Relaxed point defects in BaZnBi2 (I4/mmm)

Each is one defect in a periodic cell, named by the atoms that it adds and removes. Nearby atoms may have rearranged, and its site needn't be the most stable one. Unless it was free, the lattice is the bulk crystal's, which may come from another functional.

One Ba vacancy (Ba11Bi24Zn12), relaxed in r2SCAN:
47
Lattice="4.6289 -9.2577 0 -2.3144 2.3144 12.0923 -13.8866 -4.6289 24.1847" pbc="T T T"
Bi 2.362 -6.958 4.35
Zn 0.06 -6.865 6.005
Zn -0.01 -2.232 6.027
Zn -2.251 0.025 6.014
Bi 0.003 -9.234 7.659
Bi -0.026 -4.573 7.699
Ba 2.29 -6.903 9.133
Ba -2.325 -6.931 9.161
Ba -2.335 -2.292 9.209
Bi -2.282 -9.164 12.077
Bi 0.033 -7.131 12.135
Bi -2.295 -4.565 12.087
Bi -4.639 -2.497 12.096
Bi 0.007 -2.513 12.079
Bi -2.313 0.118 12.141
Ba -2.303 -6.908 15.008
Ba -6.958 -2.288 14.971
Ba -2.312 -2.282 14.992
Bi -4.58 0.078 16.423
Bi -4.634 -9.249 16.498
Bi -4.649 -4.578 16.503
Zn -7.034 -9.273 18.092
Zn -4.642 -6.916 18.124
Zn -7.037 -4.552 18.112
Zn -9.234 -2.361 18.122
Zn -4.677 -2.202 18.12
Zn -6.873 -0.019 18.103
Bi -6.941 -11.562 19.791
Bi -6.971 -6.917 19.755
Bi -6.955 -2.282 19.854
Ba -9.252 -9.245 21.272
Ba -4.648 -9.222 21.274
Ba -9.254 -4.604 21.295
Bi -9.249 -11.543 24.242
Bi -6.986 -9.447 24.176
Bi -9.289 -6.851 24.179
Bi -11.643 -4.805 24.233
Bi -6.956 -4.815 24.193
Bi -9.271 -2.239 24.181
Ba -9.279 -9.25 27.094
Ba -9.29 -4.606 27.1
Bi -11.643 -6.872 28.521
Bi -11.642 -2.337 28.526
Zn -11.585 -9.221 30.16
Zn -11.656 -4.607 30.198
Zn -13.897 -2.335 30.222
Bi -13.896 -4.604 31.955

One Zn vacancy (Ba12Bi24Zn11), relaxed in r2SCAN:
47
Lattice="4.6289 -9.2577 0 -2.3144 2.3144 12.0923 -13.8866 -4.6289 24.1847" pbc="T T T"
Bi 2.299 -6.921 4.374
Zn 2.429 -9.122 6.048
Zn 0.029 -6.937 5.981
Zn 0.033 -2.311 6.116
Bi 0.024 -9.223 7.693
Bi 0.027 -4.667 7.691
Ba 2.371 -6.927 9.134
Ba -2.3 -6.912 9.178
Ba -2.279 -2.312 9.156
Bi -2.282 -9.166 12.093
Bi 0.024 -7.118 12.094
Bi -2.287 -4.543 12.095
Bi -4.619 -2.486 12.087
Bi 0.014 -2.496 12.109
Bi -2.278 0.086 12.095
Ba -2.303 -6.915 15.019
Ba -6.927 -2.285 15.02
Ba -2.294 -2.289 15.027
Bi -4.624 -9.223 16.52
Bi -4.616 -4.598 16.454
Bi -4.606 0.031 16.521
Zn -4.714 -11.643 18.134
Zn -4.622 -6.884 18.146
Zn -6.946 -4.569 18.074
Zn -4.61 -2.308 18.144
Zn -6.95 -9.187 18.207
Zn -2.3 -9.221 18.153
Bi -6.932 -11.49 19.784
Bi -6.943 -6.838 19.787
Bi -6.941 -2.281 19.782
Ba -4.638 -9.202 21.249
Ba -9.286 -4.586 21.222
Ba -9.243 -9.232 21.255
Bi -9.222 -11.491 24.199
Bi -6.94 -9.425 24.208
Bi -9.232 -6.861 24.184
Bi -11.565 -4.799 24.191
Bi -6.946 -4.802 24.174
Bi -9.228 -2.223 24.168
Ba -9.248 -4.599 27.113
Ba -9.252 -9.246 27.17
Ba -13.866 -4.587 27.162
Bi -11.559 -6.91 28.627
Bi -11.528 -2.278 28.556
Zn -11.465 -9.336 30.224
Zn -11.653 -4.485 30.228
Bi -13.87 -4.645 31.886

One Bi vacancy (Ba12Bi23Zn12), relaxed in r2SCAN:
47
Lattice="4.6289 -9.2577 0 -2.3144 2.3144 12.0923 -13.8866 -4.6289 24.1847" pbc="T T T"
Bi 2.351 -6.945 4.343
Zn 0.038 -6.94 6.039
Zn -2.289 0.009 6.029
Zn 0.024 -2.314 6.06
Bi 0.016 -9.257 7.696
Bi 0.044 -4.634 7.723
Ba -2.305 -2.347 9.227
Ba 2.297 -7.005 9.31
Ba -2.31 -6.95 9.252
Bi -2.314 -9.258 12.092
Bi -0.043 -6.897 12.094
Bi -2.357 -4.658 12.091
Bi -0.008 -2.406 12.088
Bi -4.6 -2.297 12.088
Bi -2.115 -0.136 12.088
Ba -2.308 -6.958 14.933
Ba -6.947 -2.308 14.932
Ba -2.303 -2.345 14.945
Bi -4.644 -9.258 16.488
Bi -4.618 -4.626 16.485
Bi -4.612 -0.012 16.484
Zn -4.667 -11.575 18.145
Zn -4.632 -6.938 18.138
Zn -6.96 -4.62 18.122
Zn -6.94 -0.006 18.139
Zn -6.969 -9.267 18.156
Zn -4.613 -2.324 18.155
Bi -6.98 -11.57 19.842
Bi -6.96 -6.932 19.793
Bi -6.954 -2.317 19.792
Ba -4.635 -9.243 21.344
Ba -9.269 -4.598 21.332
Ba -9.244 -9.192 21.398
Bi -6.9 -9.304 24.183
Bi -9.457 -6.808 24.189
Bi -6.972 -4.647 24.189
Bi -11.564 -4.537 24.189
Bi -9.215 -2.285 24.186
Ba -9.24 -9.196 26.967
Ba -13.9 -4.695 26.972
Ba -9.267 -4.596 27.05
Bi -11.572 -6.947 28.548
Bi -11.616 -2.309 28.554
Zn -9.277 -11.563 30.248
Zn -11.553 -9.266 30.214
Zn -11.596 -4.63 30.217
Bi -13.887 -4.626 31.913
